Relaxed structures from a DFT study of these cases:
- a 2-atom Ti cluster on Al(111)
- a single Ti adatom on Al(111)
- a 3-atom Ti cluster on Al(111)
- a 4-atom Ti cluster on Al(111)
- a 5-atom Ti cluster on Al(111)
- a 6-atom Ti cluster on Al(111)

They can include metastable forms and reference structures, such as a clean host or a free molecule. Learned potentials proposed many of the starting structures, and made any amorphous part.

A slab (Al64Ti6, net moment 7.7 μB), relaxed in r2SCAN+rVV10 with the first 32 atoms held:
70
Lattice="11.284 0 0 5.642 9.7722 0 0 0 25.4" pbc="T T F"
Al 1.41 0.814 2
Al 4.232 0.814 2
Al 7.052 0.814 2
Al 9.874 0.814 2
Al 2.821 3.257 2
Al 5.642 3.257 2
Al 8.463 3.257 2
Al 11.284 3.257 2
Al 4.232 5.7 2
Al 7.052 5.7 2
Al 9.874 5.7 2
Al 12.694 5.7 2
Al 5.642 8.143 2
Al 8.463 8.143 2
Al 11.284 8.143 2
Al 14.105 8.143 2
Al 2.821 1.629 4.303
Al 5.642 1.629 4.303
Al 8.463 1.629 4.303
Al 11.284 1.629 4.303
Al 4.232 4.072 4.303
Al 7.052 4.072 4.303
Al 9.874 4.072 4.303
Al 12.694 4.072 4.303
Al 5.642 6.515 4.303
Al 8.463 6.515 4.303
Al 11.284 6.515 4.303
Al 14.105 6.515 4.303
Al 7.052 8.958 4.303
Al 9.874 8.958 4.303
Al 12.694 8.958 4.303
Al 15.516 8.958 4.303
Al 2.838 0.053 6.535
Al 7.09 7.288 6.536
Al 16.872 9.761 6.536
Al 5.66 0.039 6.587
Al 7.052 2.444 6.576
Al 9.831 2.439 6.588
Al 12.69 2.469 6.576
Al 14.064 4.848 6.556
Al 5.666 4.852 6.588
Al 11.27 4.94 6.556
Al 9.897 7.32 6.575
Al 12.748 7.313 6.555
Al 15.495 7.313 6.575
Al 4.192 2.449 6.702
Al 8.487 4.918 6.703
Al 14.12 9.736 6.702
Al 1.198 0.799 8.726
Al 11.145 3.497 8.739
Al 4.092 5.462 8.738
Al 5.76 7.967 8.726
Al 11.56 8.144 8.736
Al 8.556 8.336 8.724
Al 7.14 0.831 8.96
Al 5.612 3.174 8.961
Al 8.405 3.325 8.962
Al 12.693 5.7 8.983
Al 4.453 0.756 9.073
Al 9.814 1.035 9.075
Al 6.888 5.538 9.077
Al 2.74 3.004 9.421
Al 9.693 5.898 9.419
Al 14.361 8.198 9.42
Ti 2.543 0.395 10.912
Ti 11.766 2.183 10.923
Ti 4.92 6.655 10.924
Ti 7.533 7.378 10.912
Ti 10.115 8.264 10.921
Ti 5.442 9.333 10.914

A slab (Al64Ti6, net moment 5.5 μB), relaxed in r2SCAN+rVV10 with the first 32 atoms held:
70
Lattice="11.284 0 0 5.642 9.7722 0 0 0 25.4" pbc="T T F"
Al 1.41 0.814 2
Al 4.232 0.814 2
Al 7.052 0.814 2
Al 9.874 0.814 2
Al 2.821 3.257 2
Al 5.642 3.257 2
Al 8.463 3.257 2
Al 11.284 3.257 2
Al 4.232 5.7 2
Al 7.052 5.7 2
Al 9.874 5.7 2
Al 12.694 5.7 2
Al 5.642 8.143 2
Al 8.463 8.143 2
Al 11.284 8.143 2
Al 14.105 8.143 2
Al 2.821 1.629 4.303
Al 5.642 1.629 4.303
Al 8.463 1.629 4.303
Al 11.284 1.629 4.303
Al 4.232 4.072 4.303
Al 7.052 4.072 4.303
Al 9.874 4.072 4.303
Al 12.694 4.072 4.303
Al 5.642 6.515 4.303
Al 8.463 6.515 4.303
Al 11.284 6.515 4.303
Al 14.105 6.515 4.303
Al 7.052 8.958 4.303
Al 9.874 8.958 4.303
Al 12.694 8.958 4.303
Al 15.516 8.958 4.303
Al 7.059 2.393 6.514
Al 4.232 2.504 6.548
Al 8.488 4.901 6.532
Al 7.028 7.411 6.516
Al 11.262 9.709 6.531
Al 11.243 0.001 6.582
Al 9.897 2.394 6.556
Al 1.434 2.477 6.585
Al 5.625 4.932 6.566
Al 11.261 4.914 6.615
Al 12.693 7.295 6.619
Al 15.496 7.303 6.637
Al 14.142 9.73 6.62
Al 8.463 9.762 6.576
Al 2.845 4.885 6.697
Al 9.781 7.303 6.776
Al 4.241 0.997 8.722
Al 8.505 3.217 8.699
Al 7.135 5.994 8.662
Al 6.988 0.548 8.752
Al 1.281 0.815 8.758
Al 5.874 3.339 8.754
Al 11.319 3.257 8.829
Al 11.304 7.921 8.931
Al 5.605 8.211 8.941
Al 12.727 5.633 8.982
Al 14.165 8.036 9.011
Al 2.778 3.252 9.171
Al 4.37 5.576 9.307
Al 9.78 5.631 9.428
Al 9.751 0.861 9.47
Al 8.61 8.346 9.49
Ti 7.402 4.549 10.808
Ti 2.769 0.98 10.94
Ti 7.404 1.965 10.882
Ti 10.847 9.745 10.915
Ti 4.754 2.691 11.004
Ti 9.742 3.31 11.022

A slab (Al64Ti6, net moment 7.4 μB), relaxed in r2SCAN+rVV10 with the first 32 atoms held:
70
Lattice="11.284 0 0 5.642 9.7722 0 0 0 25.4" pbc="T T F"
Al 1.41 0.814 2
Al 4.232 0.814 2
Al 7.052 0.814 2
Al 9.874 0.814 2
Al 2.821 3.257 2
Al 5.642 3.257 2
Al 8.463 3.257 2
Al 11.284 3.257 2
Al 4.232 5.7 2
Al 7.052 5.7 2
Al 9.874 5.7 2
Al 12.694 5.7 2
Al 5.642 8.143 2
Al 8.463 8.143 2
Al 11.284 8.143 2
Al 14.105 8.143 2
Al 2.821 1.629 4.303
Al 5.642 1.629 4.303
Al 8.463 1.629 4.303
Al 11.284 1.629 4.303
Al 4.232 4.072 4.303
Al 7.052 4.072 4.303
Al 9.874 4.072 4.303
Al 12.694 4.072 4.303
Al 5.642 6.515 4.303
Al 8.463 6.515 4.303
Al 11.284 6.515 4.303
Al 14.105 6.515 4.303
Al 7.052 8.958 4.303
Al 9.874 8.958 4.303
Al 12.694 8.958 4.303
Al 15.516 8.958 4.303
Al 2.825 0.071 6.534
Al 7.096 7.301 6.547
Al 16.897 9.768 6.53
Al 5.652 0.021 6.604
Al 4.223 2.434 6.643
Al 7.063 2.442 6.569
Al 9.864 2.482 6.585
Al 12.674 2.478 6.613
Al 14.075 4.847 6.585
Al 5.647 4.865 6.58
Al 11.258 4.906 6.628
Al 9.907 7.31 6.587
Al 12.745 7.304 6.588
Al 15.492 7.315 6.594
Al 14.099 9.732 6.629
Al 8.477 4.915 6.666
Al 5.762 8.003 8.732
Al 8.587 8.385 8.7
Al 1.18 0.861 8.784
Al 9.785 0.922 8.825
Al 4.116 5.528 8.806
Al 11.53 8.137 8.8
Al 7.128 0.822 8.944
Al 5.639 3.182 8.903
Al 8.454 3.31 8.927
Al 11.201 3.372 8.968
Al 6.896 5.526 8.985
Al 12.676 5.668 8.957
Al 4.445 0.801 9.11
Al 2.78 3.074 9.099
Al 9.734 5.908 9.349
Al 14.322 8.161 9.38
Ti 7.546 7.333 10.804
Ti 16.639 9.401 10.909
Ti 2.541 0.413 10.964
Ti 4.938 6.846 11.036
Ti 9.99 8.365 11.017
Ti 7.021 8.631 12.821

A slab (Al64Ti6, net moment 1.9 μB), relaxed in r2SCAN+rVV10 with the first 32 atoms held:
70
Lattice="11.284 0 0 5.642 9.7722 0 0 0 25.4" pbc="T T F"
Al 1.41 0.814 2
Al 4.232 0.814 2
Al 7.052 0.814 2
Al 9.874 0.814 2
Al 2.821 3.257 2
Al 5.642 3.257 2
Al 8.463 3.257 2
Al 11.284 3.257 2
Al 4.232 5.7 2
Al 7.052 5.7 2
Al 9.874 5.7 2
Al 12.694 5.7 2
Al 5.642 8.143 2
Al 8.463 8.143 2
Al 11.284 8.143 2
Al 14.105 8.143 2
Al 2.821 1.629 4.303
Al 5.642 1.629 4.303
Al 8.463 1.629 4.303
Al 11.284 1.629 4.303
Al 4.232 4.072 4.303
Al 7.052 4.072 4.303
Al 9.874 4.072 4.303
Al 12.694 4.072 4.303
Al 5.642 6.515 4.303
Al 8.463 6.515 4.303
Al 11.284 6.515 4.303
Al 14.105 6.515 4.303
Al 7.052 8.958 4.303
Al 9.874 8.958 4.303
Al 12.694 8.958 4.303
Al 15.516 8.958 4.303
Al 4.16 2.43 6.535
Al 7.067 2.456 6.499
Al 8.484 4.956 6.545
Al 14.168 9.716 6.525
Al 0.002 0.003 6.625
Al 5.639 0.006 6.645
Al 9.858 2.424 6.623
Al 12.627 2.443 6.594
Al 5.605 4.888 6.613
Al 11.264 4.896 6.632
Al 14.102 4.93 6.629
Al 4.284 7.293 6.573
Al 12.659 7.34 6.645
Al 7.062 7.359 6.574
Al 9.894 7.378 6.628
Al 8.447 9.771 6.602
Al 7.37 0.872 8.688
Al 5.608 3.025 8.722
Al 2.628 3.295 8.807
Al 8.397 3.492 8.76
Al 7.096 5.802 8.825
Al 14.254 7.902 8.806
Al 1.353 0.801 8.929
Al 4.003 0.876 8.949
Al 5.697 8.078 8.935
Al 8.505 8.175 8.937
Al 12.657 5.708 8.983
Al 9.929 5.838 8.965
Al 9.98 0.635 9.106
Al 11.132 3.226 9.052
Al 11.443 8.336 9.3
Al 4.386 5.471 9.409
Ti 5.88 1.058 10.784
Ti 6.626 4.043 10.915
Ti 8.668 2.127 10.965
Ti 4.2 3.119 11.031
Ti 13.712 9.419 11.001
Ti 6.723 2.098 12.819

A slab (Al64Ti6, net moment 5.9 μB), relaxed in r2SCAN+rVV10 with the first 32 atoms held:
70
Lattice="11.284 0 0 5.642 9.7722 0 0 0 25.4" pbc="T T F"
Al 1.41 0.814 2
Al 4.232 0.814 2
Al 7.052 0.814 2
Al 9.874 0.814 2
Al 2.821 3.257 2
Al 5.642 3.257 2
Al 8.463 3.257 2
Al 11.284 3.257 2
Al 4.232 5.7 2
Al 7.052 5.7 2
Al 9.874 5.7 2
Al 12.694 5.7 2
Al 5.642 8.143 2
Al 8.463 8.143 2
Al 11.284 8.143 2
Al 14.105 8.143 2
Al 2.821 1.629 4.303
Al 5.642 1.629 4.303
Al 8.463 1.629 4.303
Al 11.284 1.629 4.303
Al 4.232 4.072 4.303
Al 7.052 4.072 4.303
Al 9.874 4.072 4.303
Al 12.694 4.072 4.303
Al 5.642 6.515 4.303
Al 8.463 6.515 4.303
Al 11.284 6.515 4.303
Al 14.105 6.515 4.303
Al 7.052 8.958 4.303
Al 9.874 8.958 4.303
Al 12.694 8.958 4.303
Al 15.516 8.958 4.303
Al 8.485 4.887 6.527
Al 11.226 4.897 6.525
Al 4.231 7.31 6.529
Al 7.095 7.344 6.531
Al 12.621 7.362 6.533
Al 11.281 0.047 6.624
Al 8.464 0.051 6.638
Al 4.219 2.425 6.612
Al 9.872 2.438 6.593
Al 1.427 2.473 6.588
Al 7.036 2.463 6.6
Al 2.858 4.875 6.559
Al 5.617 4.869 6.56
Al 8.463 9.737 6.615
Al 11.257 9.764 6.637
Al 9.86 7.344 6.69
Al 7.113 5.594 8.644
Al 12.631 5.613 8.609
Al 14.057 8.105 8.748
Al 5.678 8.123 8.752
Al 4.202 0.837 8.928
Al 1.46 0.942 8.889
Al 6.995 0.944 8.915
Al 8.537 3.197 8.91
Al 11.253 3.239 8.919
Ti 2.809 3.324 8.876
Ti 4.253 5.772 8.904
Al 5.577 3.296 8.995
Al 9.854 5.675 8.991
Al 8.447 8.102 9.215
Al 11.28 8.102 9.237
Al 9.825 0.656 9.514
Ti 13.33 6.54 10.902
Ti 6.432 6.604 10.926
Ti 15.506 7.934 10.998
Al 13.122 9.247 11.007
Al 6.582 9.29 10.994
Ti 4.223 4.754 11.159

A slab (Al64Ti6, net moment 2.4 μB), relaxed in RPBE with the first 32 atoms held:
70
Lattice="11.4993 0 0 5.7497 9.9587 0 0 0 25.8846" pbc="T T F"
Al 1.437 0.83 2.038
Al 4.313 0.83 2.038
Al 7.187 0.83 2.038
Al 10.062 0.83 2.038
Al 2.875 3.319 2.038
Al 5.75 3.319 2.038
Al 8.624 3.319 2.038
Al 11.499 3.319 2.038
Al 4.313 5.809 2.038
Al 7.187 5.809 2.038
Al 10.062 5.809 2.038
Al 12.936 5.809 2.038
Al 5.75 8.298 2.038
Al 8.625 8.298 2.038
Al 11.499 8.298 2.038
Al 14.374 8.298 2.038
Al 2.875 1.66 4.385
Al 5.75 1.66 4.385
Al 8.625 1.66 4.385
Al 11.499 1.66 4.385
Al 4.313 4.15 4.385
Al 7.187 4.15 4.385
Al 10.062 4.15 4.385
Al 12.936 4.15 4.385
Al 5.75 6.639 4.385
Al 8.625 6.639 4.385
Al 11.499 6.639 4.385
Al 14.374 6.639 4.385
Al 7.187 9.129 4.385
Al 10.062 9.129 4.385
Al 12.936 9.129 4.385
Al 15.812 9.129 4.385
Al 7.193 2.425 6.619
Al 10.084 2.435 6.647
Al 8.652 5.002 6.641
Al 7.164 7.556 6.63
Al 11.47 9.882 6.639
Al 11.458 0.005 6.69
Al 1.466 2.527 6.702
Al 4.314 2.569 6.653
Al 5.731 5.045 6.695
Al 11.471 5.019 6.72
Al 12.913 7.438 6.75
Al 15.779 7.449 6.724
Al 8.633 9.945 6.672
Al 14.416 9.92 6.73
Al 2.905 4.978 6.824
Al 9.953 7.439 6.986
Al 8.676 3.256 8.829
Al 7.313 6.14 8.835
Al 7.124 0.451 8.9
Al 1.303 0.813 8.909
Al 4.316 1.059 8.85
Al 6.003 3.389 8.879
Al 11.503 3.312 8.955
Al 12.959 5.701 9.132
Al 14.467 8.11 9.143
Al 5.702 8.357 9.066
Al 11.529 8.002 9.198
Al 2.769 3.31 9.417
Al 4.479 5.611 9.581
Al 9.89 0.813 9.713
Al 9.945 5.709 9.786
Al 8.857 8.513 9.778
Ti 7.481 1.987 11.008
Ti 7.535 4.57 10.953
Ti 5.326 0.092 11.086
Ti 2.838 1 11.078
Ti 4.843 2.798 11.175
Ti 9.933 3.287 11.155

A slab (Al64Ti6, net moment 0.2 μB), relaxed in PBEsol with the first 32 atoms held:
70
Lattice="11.3542 0 0 5.6771 9.833 0 0 0 25.558" pbc="T T F"
Al 1.419 0.819 2.012
Al 4.258 0.819 2.012
Al 7.096 0.819 2.012
Al 9.935 0.819 2.012
Al 2.838 3.277 2.012
Al 5.677 3.277 2.012
Al 8.516 3.277 2.012
Al 11.354 3.277 2.012
Al 4.258 5.735 2.012
Al 7.096 5.735 2.012
Al 9.935 5.735 2.012
Al 12.773 5.735 2.012
Al 5.677 8.194 2.012
Al 8.516 8.194 2.012
Al 11.354 8.194 2.012
Al 14.193 8.194 2.012
Al 2.838 1.639 4.33
Al 5.677 1.639 4.33
Al 8.516 1.639 4.33
Al 11.354 1.639 4.33
Al 4.258 4.097 4.33
Al 7.096 4.097 4.33
Al 9.935 4.097 4.33
Al 12.773 4.097 4.33
Al 5.677 6.556 4.33
Al 8.516 6.556 4.33
Al 11.354 6.556 4.33
Al 14.193 6.556 4.33
Al 7.096 9.014 4.33
Al 9.935 9.014 4.33
Al 12.773 9.014 4.33
Al 15.613 9.014 4.33
Al 7.104 2.39 6.535
Al 11.315 0.002 6.621
Al 9.96 2.405 6.563
Al 1.445 2.49 6.622
Al 4.26 2.536 6.569
Al 8.542 4.939 6.557
Al 5.663 4.981 6.612
Al 11.329 4.955 6.647
Al 15.579 7.35 6.65
Al 7.073 7.457 6.558
Al 8.521 9.818 6.589
Al 11.323 9.754 6.551
Al 14.236 9.792 6.649
Al 2.862 4.915 6.747
Al 12.746 7.347 6.678
Al 9.828 7.343 6.921
Al 4.268 1.034 8.735
Al 8.565 3.215 8.712
Al 7.239 6.053 8.739
Al 7.024 0.442 8.779
Al 1.297 0.792 8.815
Al 5.926 3.344 8.764
Al 11.363 3.256 8.855
Al 12.795 5.62 9.048
Al 14.277 8.01 9.04
Al 5.635 8.239 8.97
Al 11.384 7.896 9.112
Al 2.748 3.253 9.282
Al 4.423 5.541 9.42
Al 9.756 0.801 9.553
Al 9.828 5.607 9.692
Al 8.751 8.411 9.667
Ti 7.367 1.96 10.848
Ti 7.447 4.476 10.812
Ti 5.27 0.116 10.95
Ti 2.831 0.997 10.93
Ti 4.792 2.755 11.021
Ti 9.804 3.197 10.987

A slab (Al64Ti6, net moment 1.8 μB), relaxed in RPBE with the first 32 atoms held:
70
Lattice="11.4993 0 0 5.7497 9.9587 0 0 0 25.8846" pbc="T T F"
Al 1.437 0.83 2.038
Al 4.313 0.83 2.038
Al 7.187 0.83 2.038
Al 10.062 0.83 2.038
Al 2.875 3.319 2.038
Al 5.75 3.319 2.038
Al 8.624 3.319 2.038
Al 11.499 3.319 2.038
Al 4.313 5.809 2.038
Al 7.187 5.809 2.038
Al 10.062 5.809 2.038
Al 12.936 5.809 2.038
Al 5.75 8.298 2.038
Al 8.625 8.298 2.038
Al 11.499 8.298 2.038
Al 14.374 8.298 2.038
Al 2.875 1.66 4.385
Al 5.75 1.66 4.385
Al 8.625 1.66 4.385
Al 11.499 1.66 4.385
Al 4.313 4.15 4.385
Al 7.187 4.15 4.385
Al 10.062 4.15 4.385
Al 12.936 4.15 4.385
Al 5.75 6.639 4.385
Al 8.625 6.639 4.385
Al 11.499 6.639 4.385
Al 14.374 6.639 4.385
Al 7.187 9.129 4.385
Al 10.062 9.129 4.385
Al 12.936 9.129 4.385
Al 15.812 9.129 4.385
Al 2.879 0.085 6.62
Al 17.215 9.948 6.626
Al 5.736 0.024 6.749
Al 7.199 2.49 6.661
Al 10.062 2.532 6.689
Al 12.929 2.54 6.719
Al 14.346 4.945 6.697
Al 5.744 4.957 6.685
Al 11.475 4.999 6.737
Al 7.246 7.423 6.655
Al 10.108 7.444 6.694
Al 12.982 7.455 6.709
Al 15.774 7.456 6.705
Al 14.372 9.915 6.725
Al 4.302 2.472 6.753
Al 8.642 5.001 6.769
Al 5.889 8.131 8.837
Al 8.807 8.601 8.812
Al 1.213 0.879 8.875
Al 7.306 0.86 9.047
Al 9.994 0.931 8.964
Al 5.741 3.218 9.024
Al 4.163 5.621 8.982
Al 11.815 8.312 9.016
Al 8.638 3.372 9.058
Al 11.426 3.432 9.122
Al 6.998 5.578 9.123
Al 12.896 5.77 9.099
Al 2.862 3.088 9.274
Al 4.632 0.802 9.498
Al 9.919 6.037 9.502
Al 14.662 8.333 9.637
Ti 7.721 7.423 10.883
Ti 5.595 9.595 11.034
Ti 2.488 0.367 11.121
Ti 5.129 6.976 11.189
Ti 10.11 8.446 11.189
Ti 7.216 8.637 12.996

A slab (Al64Ti6, net moment 1.2 μB), relaxed in PBEsol with the first 32 atoms held:
70
Lattice="11.3542 0 0 5.6771 9.833 0 0 0 25.558" pbc="T T F"
Al 1.419 0.819 2.012
Al 4.258 0.819 2.012
Al 7.096 0.819 2.012
Al 9.935 0.819 2.012
Al 2.838 3.277 2.012
Al 5.677 3.277 2.012
Al 8.516 3.277 2.012
Al 11.354 3.277 2.012
Al 4.258 5.735 2.012
Al 7.096 5.735 2.012
Al 9.935 5.735 2.012
Al 12.773 5.735 2.012
Al 5.677 8.194 2.012
Al 8.516 8.194 2.012
Al 11.354 8.194 2.012
Al 14.193 8.194 2.012
Al 2.838 1.639 4.33
Al 5.677 1.639 4.33
Al 8.516 1.639 4.33
Al 11.354 1.639 4.33
Al 4.258 4.097 4.33
Al 7.096 4.097 4.33
Al 9.935 4.097 4.33
Al 12.773 4.097 4.33
Al 5.677 6.556 4.33
Al 8.516 6.556 4.33
Al 11.354 6.556 4.33
Al 14.193 6.556 4.33
Al 7.096 9.014 4.33
Al 9.935 9.014 4.33
Al 12.773 9.014 4.33
Al 15.613 9.014 4.33
Al 2.843 0.087 6.529
Al 16.992 9.82 6.539
Al 7.111 2.457 6.598
Al 9.935 2.495 6.619
Al 12.76 2.51 6.629
Al 5.662 4.882 6.596
Al 14.157 4.88 6.624
Al 7.159 7.33 6.575
Al 9.987 7.355 6.604
Al 12.821 7.362 6.64
Al 15.577 7.358 6.617
Al 5.666 0.026 6.681
Al 4.255 2.44 6.689
Al 8.534 4.93 6.681
Al 11.326 4.937 6.676
Al 14.187 9.79 6.653
Al 1.211 0.864 8.741
Al 5.814 8.053 8.723
Al 8.715 8.502 8.691
Al 9.88 0.902 8.87
Al 4.116 5.564 8.872
Al 11.663 8.212 8.923
Al 7.221 0.848 8.972
Al 5.67 3.191 8.953
Al 8.531 3.335 8.972
Al 11.289 3.372 9.031
Al 6.91 5.527 8.959
Al 12.739 5.702 9.011
Al 2.816 3.065 9.156
Al 4.564 0.799 9.383
Al 9.812 5.968 9.361
Al 14.495 8.211 9.557
Ti 7.646 7.297 10.691
Ti 2.438 0.352 10.948
Ti 5.576 9.471 10.907
Ti 5.14 6.881 11.015
Ti 9.948 8.35 11.046
Ti 7.189 8.423 12.728
